Relaxed surfaces of TlAuPd2 (P4/mmm)

Miller indices refer to the conventional cell with roughly a = 4.2 Å, c = 4.0 Å. A slab's termination, or an adsorbate's site, needn't be the most stable one. Unless it was free, the lattice is the bulk crystal's, which may come from another functional.

A (111) slab (4 Au, 8 Pd and 4 Tl atoms), relaxed in r2SCAN:
16
Lattice="5.7381 0 0 2.6371 5.0962 0 0 0 21.501" pbc="T T F"
Tl 5.719 3.48 6.935
Au 1.504 0.915 7.211
Pd 4.409 0.936 7.333
Pd 2.858 3.485 7.333
Tl 3.093 1.882 9.596
Pd 5.968 1.886 9.57
Pd 4.418 4.433 9.57
Au 7.242 4.407 9.59
Tl 0.472 0.287 11.905
Pd 3.335 0.283 11.931
Pd 1.784 2.832 11.931
Au 4.698 2.859 11.911
Pd 4.894 1.233 14.168
Pd 3.344 3.78 14.168
Au 2.061 1.254 14.29
Tl 6.221 3.785 14.566

A (111) slab with H added as an adsorbate (12 Au, 1 H, 24 Pd and 12 Tl atoms), relaxed in r2SCAN with the first 24 atoms held:
49
Lattice="8.3752 5.0962 0 -0.4639 10.1924 0 0 0 21.501" pbc="T T F"
Tl -0.019 3.48 5.685
Tl 5.719 3.48 5.685
Tl 2.618 8.576 5.685
Au 1.504 0.915 5.961
Au 4.141 6.011 5.961
Au 6.778 11.108 5.961
Pd 2.858 3.485 6.083
Pd 1.308 6.033 6.083
Pd 7.046 6.033 6.083
Pd -0.243 8.581 6.083
Pd 5.495 8.581 6.083
Pd 3.945 11.129 6.083
Pd 0.23 1.886 8.32
Tl 3.093 1.882 8.346
Au 1.504 4.407 8.34
Pd 4.418 4.433 8.32
Au 7.242 4.407 8.34
Tl -0.008 6.978 8.346
Pd 2.867 6.982 8.32
Tl 5.73 6.978 8.346
Pd 1.317 9.53 8.32
Au 4.141 9.503 8.34
Pd 7.055 9.53 8.32
Pd 5.504 12.078 8.32
Pd 1.785 2.833 10.685
Au 4.687 2.875 10.675
Pd 0.236 5.38 10.685
Tl 3.105 5.381 10.665
Pd 5.975 5.387 10.686
Au 1.607 7.937 10.676
Pd 4.43 7.927 10.686
Au 7.335 7.955 10.66
Tl 0.012 10.475 10.658
Pd 2.871 10.475 10.683
Tl 5.743 10.485 10.658
Pd 7.058 13.025 10.682
Pd 7.524 6.328 12.919
Pd 0.262 8.863 12.918
Pd 5.977 8.87 12.919
Pd 4.427 11.448 12.918
Au 2.066 1.262 13.035
Pd 3.327 3.804 12.996
Pd 1.806 6.303 12.996
Au 7.345 11.447 13.035
Au 4.721 6.365 13.096
Tl 0.453 3.767 13.307
Tl 3.125 8.903 13.319
Tl 5.779 13.973 13.318
H 3.185 5.428 13.8

A (111) slab with H added as an adsorbate (12 Au, 1 H, 24 Pd and 12 Tl atoms), relaxed in r2SCAN with the first 24 atoms held:
49
Lattice="8.3752 5.0962 0 -0.4639 10.1924 0 0 0 21.501" pbc="T T F"
Tl -0.019 3.48 5.685
Tl 5.719 3.48 5.685
Tl 2.618 8.576 5.685
Au 1.504 0.915 5.961
Au 4.141 6.011 5.961
Au 6.778 11.108 5.961
Pd 2.858 3.485 6.083
Pd 1.308 6.033 6.083
Pd 7.046 6.033 6.083
Pd -0.243 8.581 6.083
Pd 5.495 8.581 6.083
Pd 3.945 11.129 6.083
Pd 0.23 1.886 8.32
Tl 3.093 1.882 8.346
Au 1.504 4.407 8.34
Pd 4.418 4.433 8.32
Au 7.242 4.407 8.34
Tl -0.008 6.978 8.346
Pd 2.867 6.982 8.32
Tl 5.73 6.978 8.346
Pd 1.317 9.53 8.32
Au 4.141 9.503 8.34
Pd 7.055 9.53 8.32
Pd 5.504 12.078 8.32
Tl 0.476 0.29 10.665
Pd 1.791 2.832 10.688
Au 4.705 2.863 10.666
Pd 0.24 5.374 10.678
Tl 3.115 5.382 10.65
Pd 5.974 5.379 10.681
Pd 4.419 7.936 10.678
Au 1.598 7.957 10.66
Au 7.337 7.955 10.66
Pd 2.874 10.481 10.688
Tl 5.748 10.486 10.65
Pd 7.059 13.026 10.681
Pd 1.799 6.305 12.905
Pd 7.534 6.347 12.926
Pd 0.261 8.87 12.926
Pd 5.963 8.892 12.905
Pd 3.37 3.801 12.976
Au 4.704 6.359 13.032
Pd 4.461 11.438 12.976
Au 7.346 11.448 13.032
Au 1.969 1.198 13.123
Tl 0.466 3.794 13.324
Tl 6.274 3.818 13.321
Tl 3.12 8.863 13.324
H 3.525 2.145 13.59

A (111) slab with S added as an adsorbate (12 Au, 24 Pd, 1 S and 12 Tl atoms), relaxed in r2SCAN with the first 24 atoms held:
49
Lattice="8.3752 5.0962 0 -0.4639 10.1924 0 0 0 21.501" pbc="T T F"
Tl -0.019 3.48 5.685
Tl 5.719 3.48 5.685
Tl 2.618 8.576 5.685
Au 1.504 0.915 5.961
Au 4.141 6.011 5.961
Au 6.778 11.108 5.961
Pd 2.858 3.485 6.083
Pd 1.308 6.033 6.083
Pd 7.046 6.033 6.083
Pd -0.243 8.581 6.083
Pd 5.495 8.581 6.083
Pd 3.945 11.129 6.083
Pd 0.23 1.886 8.32
Tl 3.093 1.882 8.346
Au 1.504 4.407 8.34
Pd 4.418 4.433 8.32
Au 7.242 4.407 8.34
Tl -0.008 6.978 8.346
Pd 2.867 6.982 8.32
Tl 5.73 6.978 8.346
Pd 1.317 9.53 8.32
Au 4.141 9.503 8.34
Pd 7.055 9.53 8.32
Pd 5.504 12.078 8.32
Tl 3.134 5.404 10.649
Tl 0.037 10.492 10.649
Pd 1.805 2.834 10.692
Pd 0.252 5.378 10.656
Pd 5.984 5.397 10.692
Au 1.627 7.973 10.671
Pd 4.442 7.954 10.679
Au 7.348 7.974 10.663
Pd 2.904 10.482 10.679
Tl 5.736 10.474 10.685
Pd 7.066 13.04 10.656
Au 4.257 13.053 10.663
Pd 3.419 3.813 12.912
Pd 1.813 6.302 12.897
Pd 7.594 6.38 12.912
Pd 0.228 8.907 12.897
Au 4.723 6.448 13.026
Pd 6.151 8.884 12.982
Au 1.695 11.424 13.026
Au 7.413 11.494 12.981
Pd 4.515 11.573 12.982
Tl 0.609 3.781 13.337
Tl 6.275 3.899 13.337
Tl 2.82 8.699 13.853
S 4.964 10.004 14.626

A (111) slab with S added as an adsorbate (12 Au, 24 Pd, 1 S and 12 Tl atoms), relaxed in r2SCAN with the first 24 atoms held:
49
Lattice="8.3752 5.0962 0 -0.4639 10.1924 0 0 0 21.501" pbc="T T F"
Tl -0.019 3.48 5.685
Tl 5.719 3.48 5.685
Tl 2.618 8.576 5.685
Au 1.504 0.915 5.961
Au 4.141 6.011 5.961
Au 6.778 11.108 5.961
Pd 2.858 3.485 6.083
Pd 1.308 6.033 6.083
Pd 7.046 6.033 6.083
Pd -0.243 8.581 6.083
Pd 5.495 8.581 6.083
Pd 3.945 11.129 6.083
Pd 0.23 1.886 8.32
Tl 3.093 1.882 8.346
Au 1.504 4.407 8.34
Pd 4.418 4.433 8.32
Au 7.242 4.407 8.34
Tl -0.008 6.978 8.346
Pd 2.867 6.982 8.32
Tl 5.73 6.978 8.346
Pd 1.317 9.53 8.32
Au 4.141 9.503 8.34
Pd 7.055 9.53 8.32
Pd 5.504 12.078 8.32
Au 4.706 2.864 10.641
Tl 3.116 5.397 10.644
Tl 5.761 10.48 10.644
Tl 0.487 0.296 10.705
Pd 1.809 2.827 10.704
Pd 0.237 5.379 10.672
Pd 5.992 5.385 10.68
Pd 4.422 7.931 10.672
Au 7.353 7.931 10.669
Au 1.584 7.982 10.669
Pd 2.878 10.5 10.704
Pd 7.072 13.04 10.68
Pd 3.392 3.819 12.893
Pd 1.828 6.369 12.903
Pd 6.033 8.889 12.903
Pd 4.486 11.45 12.893
Au 4.737 6.375 13.024
Pd 7.544 6.387 13.022
Pd 0.301 8.861 13.022
Au 7.374 11.47 13.024
Au 2.194 1.335 13.181
Tl 6.207 3.777 13.3
Tl 0.536 3.86 13.296
Tl 3.211 8.894 13.296
S 0.559 0.34 14.662

A (111) slab (12 Au, 24 Pd and 12 Tl atoms), relaxed in r2SCAN with the first 24 atoms held:
48
Lattice="8.3752 5.0962 0 -0.4639 10.1924 0 0 0 21.501" pbc="T T F"
Tl -0.019 3.48 5.685
Tl 5.719 3.48 5.685
Tl 2.618 8.576 5.685
Au 1.504 0.915 5.961
Au 4.141 6.011 5.961
Au 6.778 11.108 5.961
Pd 2.858 3.485 6.083
Pd 1.308 6.033 6.083
Pd 7.046 6.033 6.083
Pd -0.243 8.581 6.083
Pd 5.495 8.581 6.083
Pd 3.945 11.129 6.083
Pd 0.23 1.886 8.32
Tl 3.093 1.882 8.346
Au 1.504 4.407 8.34
Pd 4.418 4.433 8.32
Au 7.242 4.407 8.34
Tl -0.008 6.978 8.346
Pd 2.867 6.982 8.32
Tl 5.73 6.978 8.346
Pd 1.317 9.53 8.32
Au 4.141 9.503 8.34
Pd 7.055 9.53 8.32
Pd 5.504 12.078 8.32
Tl 0.477 0.29 10.657
Pd 1.788 2.835 10.68
Au 4.7 2.859 10.658
Pd 0.239 5.382 10.68
Tl 3.114 5.386 10.657
Pd 5.976 5.381 10.68
Pd 4.426 7.93 10.678
Au 1.6 7.957 10.658
Au 7.337 7.957 10.658
Pd 2.875 10.479 10.678
Tl 5.752 10.483 10.658
Pd 7.063 13.028 10.68
Pd 3.35 3.785 12.915
Pd 1.799 6.333 12.915
Pd 7.538 6.332 12.915
Pd 0.249 8.88 12.915
Pd 5.986 8.88 12.916
Pd 4.435 11.428 12.916
Au 2.069 1.26 13.038
Au 4.707 6.355 13.038
Au 7.343 11.451 13.04
Tl 0.488 3.789 13.298
Tl 6.226 3.788 13.298
Tl 3.124 8.884 13.296
